Relaxed structures: C2/m Ni3Sn4(100) on Pnma BaCu2S2(100)

2 cells of Ni3Sn4(100) on 1 of BaCu2S2(100), with [010] along [010]; the film is strained by −0.8% and −0.9% in the plane and +0.9% along its normal. The learned potential PET-MAD placed the film on the substrate, for up to three pairs of terminations. DFT then relaxed up to 6 Å on each side of the interface, with the rest of the substrate held and the rest of the film rigid, and the same atoms of each slab alone.

The interface (10 Ba, 20 Cu, 12 Ni, 20 S and 16 Sn atoms), relaxed in r2SCAN+rVV10:
78
Lattice="4.003 0 0 0 10.3203 0 0 0 48" pbc="T T F"
S 2.999 4.749 7.084
Ba 0.996 6.804 7.782
Ba 3.003 1.928 8.106
S 0.999 9.922 8.643
Cu 2.989 4.747 9.4
Cu 3.001 9.119 9.546
S 1.002 3.42 10.082
S 3.002 6.901 10.355
Cu 1.001 1.106 10.691
Cu 0.989 5.642 10.962
S 3.002 0.397 11.623
Ba 1 8.5 12.365
Ba 3.002 3.335 12.561
S 1.001 5.578 13.324
Cu 3.002 0.453 14.015
Cu 3.002 6.324 14.256
S 1.001 1.728 14.591
S 3.002 8.592 14.946
Cu 1.001 3.996 15.281
Cu 1.001 9.867 15.522
S 3.002 4.742 16.213
Ba 1.001 6.986 16.976
Ba 3.002 1.825 17.156
S 1.001 9.902 17.918
Cu 3.002 4.707 18.609
Cu 3.002 9.156 18.851
S 1.001 3.432 19.185
S 3.002 6.888 19.541
Cu 1.001 1.164 19.875
Cu 1.001 5.613 20.116
S 3.002 0.418 20.807
Ba 1.001 8.495 21.57
Ba 3.002 3.335 21.75
S 1.001 5.578 22.512
Cu 3.002 0.453 23.203
Cu 3.002 6.324 23.445
S 1.001 1.728 23.779
S 3.002 8.592 24.135
Cu 0.994 3.965 24.43
Cu 1.006 9.822 24.689
S 2.994 4.742 25.218
Ba 0.972 6.861 26.201
Ba 3.02 1.861 26.342
S 1.047 9.896 27.235
S 1.012 3.577 27.98
Cu 3.095 9.329 28.359
Cu 2.988 4.517 28.545
S 2.895 6.911 28.671
Cu 1.237 0.49 29.395
Cu 0.886 5.768 29.559
Ni 1.293 3.139 30.086
Ni 1.651 8.08 30.133
Sn 3.493 9.507 30.961
Sn 3.311 4.209 31.156
Sn 1.39 1.399 31.936
Sn 1.321 6.529 32.099
Ni 1.404 9.073 32.658
Ni 1.335 3.901 32.77
Ni 3.381 0.281 33.351
Ni 3.328 5.444 33.471
Sn 3.359 2.777 33.983
Sn 3.373 7.986 33.967
Sn 1.341 5.072 35.147
Sn 1.362 10.239 35.083
Ni 3.35 1.31 35.994
Ni 3.35 6.47 35.994
Sn 1.35 2.674 36.875
Sn 1.35 7.834 36.875
Sn 3.352 5.007 38.044
Sn 3.352 10.167 38.044
Ni 3.351 2.39 38.505
Ni 3.351 7.55 38.505
Ni 1.349 3.9 39.242
Ni 1.349 9.06 39.242
Sn 1.349 1.266 40.029
Sn 1.349 6.426 40.029
Sn 3.349 3.468 40.975
Sn 3.349 8.628 40.975

The strained slab of C2/m Ni3Sn4(100) alone (12 Ni and 16 Sn atoms), relaxed in r2SCAN+rVV10:
28
Lattice="4.003 0 0 0 10.3203 0 0 0 24" pbc="T T F"
Ni 1.361 3.116 6.688
Ni 1.36 8.277 6.688
Sn 3.362 4.396 7.302
Sn 3.362 9.556 7.303
Sn 1.36 1.354 8.361
Sn 1.361 6.515 8.361
Ni 1.361 3.933 9.116
Ni 1.361 9.093 9.116
Ni 3.362 0.283 9.742
Ni 3.362 5.443 9.742
Sn 3.362 2.811 10.291
Sn 3.362 7.971 10.291
Sn 1.361 5.101 11.458
Sn 1.361 10.261 11.459
Ni 3.362 1.328 12.326
Ni 3.362 6.488 12.326
Sn 1.362 2.692 13.206
Sn 1.362 7.852 13.206
Sn 3.364 5.025 14.375
Sn 3.364 10.185 14.375
Ni 3.363 2.408 14.836
Ni 3.363 7.568 14.836
Ni 1.361 3.918 15.573
Ni 1.361 9.078 15.573
Sn 1.361 1.284 16.36
Sn 1.361 6.444 16.36
Sn 3.361 3.486 17.307
Sn 3.361 8.646 17.307

The interface (10 Ba, 20 Cu, 12 Ni, 20 S and 16 Sn atoms), relaxed in r2SCAN+rVV10:
78
Lattice="4.003 0 0 0 10.3203 0 0 0 48" pbc="T T F"
S 2.999 4.749 6.967
Ba 0.996 6.804 7.665
Ba 3.003 1.928 7.989
S 0.999 9.922 8.526
Cu 2.989 4.747 9.283
Cu 3.001 9.119 9.429
S 1.002 3.42 9.965
S 3.002 6.901 10.238
Cu 1.001 1.106 10.574
Cu 0.989 5.642 10.845
S 3.002 0.397 11.506
Ba 1 8.5 12.248
Ba 3.002 3.335 12.445
S 1.001 5.578 13.207
Cu 3.002 0.453 13.898
Cu 3.002 6.324 14.139
S 1.001 1.728 14.474
S 3.002 8.592 14.83
Cu 1.001 3.996 15.164
Cu 1.001 9.867 15.405
S 3.002 4.742 16.096
Ba 1.001 6.986 16.859
Ba 3.002 1.825 17.039
S 1.001 9.902 17.801
Cu 3.002 4.707 18.492
Cu 3.002 9.156 18.734
S 1.001 3.432 19.068
S 3.002 6.888 19.424
Cu 1.001 1.164 19.758
Cu 1.001 5.613 19.999
S 3.002 0.418 20.691
Ba 1.001 8.495 21.453
Ba 3.002 3.335 21.633
S 1.001 5.578 22.395
Cu 3.002 0.453 23.087
Cu 3.002 6.324 23.328
S 1.001 1.728 23.662
S 3.002 8.592 24.018
Cu 1 3.966 24.373
Cu 1 9.867 24.598
S 3.002 4.739 25.262
Ba 1 6.958 25.992
Ba 3.001 1.838 26.302
S 1 9.886 26.967
Cu 3.001 9.27 27.85
Cu 3.001 4.715 27.851
S 1 3.547 28.091
S 3.001 7.023 28.443
Cu 1 6.778 29.54
Cu 1 2.028 29.718
Sn 3.001 10.3 30.26
Sn 3.001 4.893 30.597
Ni 3.001 7.548 30.837
Ni 3.001 2.378 31.18
Ni 1 0.834 31.816
Ni 1 6.009 31.882
Sn 1 8.626 32.04
Sn 1 3.414 32.338
Sn 3.001 1.1 33.472
Sn 3.001 6.385 33.472
Ni 1 4.949 34.312
Ni 1 10.05 34.262
Sn 3.001 3.548 35.152
Sn 3.001 8.696 35.151
Sn 1 1.268 36.32
Sn 1 6.428 36.32
Ni 0.999 3.846 36.844
Ni 0.999 9.006 36.844
Ni 3.002 2.378 37.623
Ni 3.002 7.538 37.623
Sn 3.001 4.952 38.179
Sn 3.001 10.112 38.179
Sn 1.001 2.777 39.391
Sn 1.001 7.937 39.391
Ni 3.001 1.319 40.07
Ni 3.001 6.479 40.07
Sn 0.999 0.109 41.016
Sn 0.999 5.269 41.016

The strained slab of C2/m Ni3Sn4(100) alone (12 Ni and 16 Sn atoms), relaxed in r2SCAN+rVV10:
28
Lattice="4.003 0 0 0 10.3203 0 0 0 24" pbc="T T F"
Sn 3.003 4.98 6.783
Sn 3.003 10.141 6.783
Ni 3.003 2.333 7.415
Ni 3.003 7.493 7.415
Ni 1.002 0.846 8.151
Ni 1.002 6.006 8.151
Sn 1.002 3.432 8.478
Sn 1.002 8.592 8.478
Sn 3.003 1.121 9.784
Sn 3.003 6.281 9.784
Ni 1.002 4.881 10.607
Ni 1.002 10.041 10.607
Sn 3.003 3.498 11.451
Sn 3.003 8.658 11.451
Sn 1.002 1.223 12.628
Sn 1.002 6.384 12.628
Ni 1.001 3.801 13.152
Ni 1.001 8.962 13.152
Ni 3.004 2.334 13.932
Ni 3.004 7.494 13.932
Sn 3.003 4.908 14.487
Sn 3.003 10.068 14.487
Sn 1.003 2.733 15.699
Sn 1.003 7.893 15.699
Ni 3.003 1.275 16.379
Ni 3.003 6.435 16.379
Sn 1.001 0.065 17.324
Sn 1.001 5.225 17.324

The interface (10 Ba, 20 Cu, 12 Ni, 20 S and 16 Sn atoms), relaxed in r2SCAN+rVV10:
78
Lattice="4.003 0 0 0 10.3203 0 0 0 48" pbc="T T F"
Ba 2.999 3.756 6.972
S 1 5.883 7.443
Cu 3 6.907 7.823
Cu 3.002 0.653 8.38
S 0.999 1.858 8.45
S 3.005 8.803 9.012
Cu 0.998 4.135 9.355
Cu 1.003 9.844 9.596
S 3.001 4.71 10.31
Ba 0.999 7.029 10.893
Ba 3.001 1.825 11.29
S 1.001 9.932 11.984
Cu 3.002 4.707 12.64
Cu 3.002 9.156 12.881
S 1.001 3.432 13.215
S 3.002 6.888 13.571
Cu 1.001 1.164 13.905
Cu 1.001 5.613 14.147
S 3.002 0.418 14.838
Ba 1.001 8.495 15.6
Ba 3.002 3.335 15.78
S 1.001 5.578 16.543
Cu 3.002 0.453 17.234
Cu 3.002 6.324 17.475
S 1.001 1.728 17.809
S 3.002 8.592 18.165
Cu 1.001 3.996 18.5
Cu 1.001 9.867 18.741
S 3.002 4.742 19.432
Ba 1.001 6.986 20.194
Ba 3.002 1.825 20.375
S 1.001 9.902 21.137
Cu 3.002 4.707 21.828
Cu 3.002 9.156 22.069
S 1.001 3.432 22.404
S 3.002 6.888 22.76
Cu 1.001 1.164 23.094
Cu 1.001 5.613 23.335
S 3.002 0.371 23.878
Ba 1.001 8.654 24.882
Ba 3.003 3.074 25.178
S 1.002 5.549 25.641
Cu 3.003 6.29 26.288
S 1.002 1.018 27.035
Cu 3.003 0.134 27.355
S 3.003 8.155 27.748
S 3.003 3.774 28.219
Cu 1.002 9.403 28.525
Cu 1.002 2.684 28.63
Ba 1.002 6.018 28.785
Ni 3.004 8.395 30.01
Ni 3.004 3.044 30.237
Sn 1.002 9.483 31.091
Sn 1.002 3.949 31.329
Sn 3.004 6.563 31.929
Sn 3.004 1.346 32.084
Ni 3.004 9.094 32.732
Ni 3.004 3.898 32.908
Ni 1.002 5.46 33.446
Ni 1.002 0.259 33.5
Sn 1.002 7.941 33.988
Sn 1.002 2.781 34.124
Sn 3.004 5.122 35.185
Sn 3.004 10.211 35.191
Ni 1.002 1.312 36.081
Ni 1.002 6.472 36.081
Sn 3.005 2.676 36.961
Sn 3.005 7.836 36.961
Sn 1.004 5.009 38.13
Sn 1.004 10.169 38.13
Ni 1.003 2.392 38.591
Ni 1.003 7.552 38.591
Ni 3.004 3.901 39.328
Ni 3.004 9.062 39.328
Sn 3.004 1.268 40.115
Sn 3.004 6.428 40.115
Sn 1.001 3.47 41.062
Sn 1.001 8.63 41.062
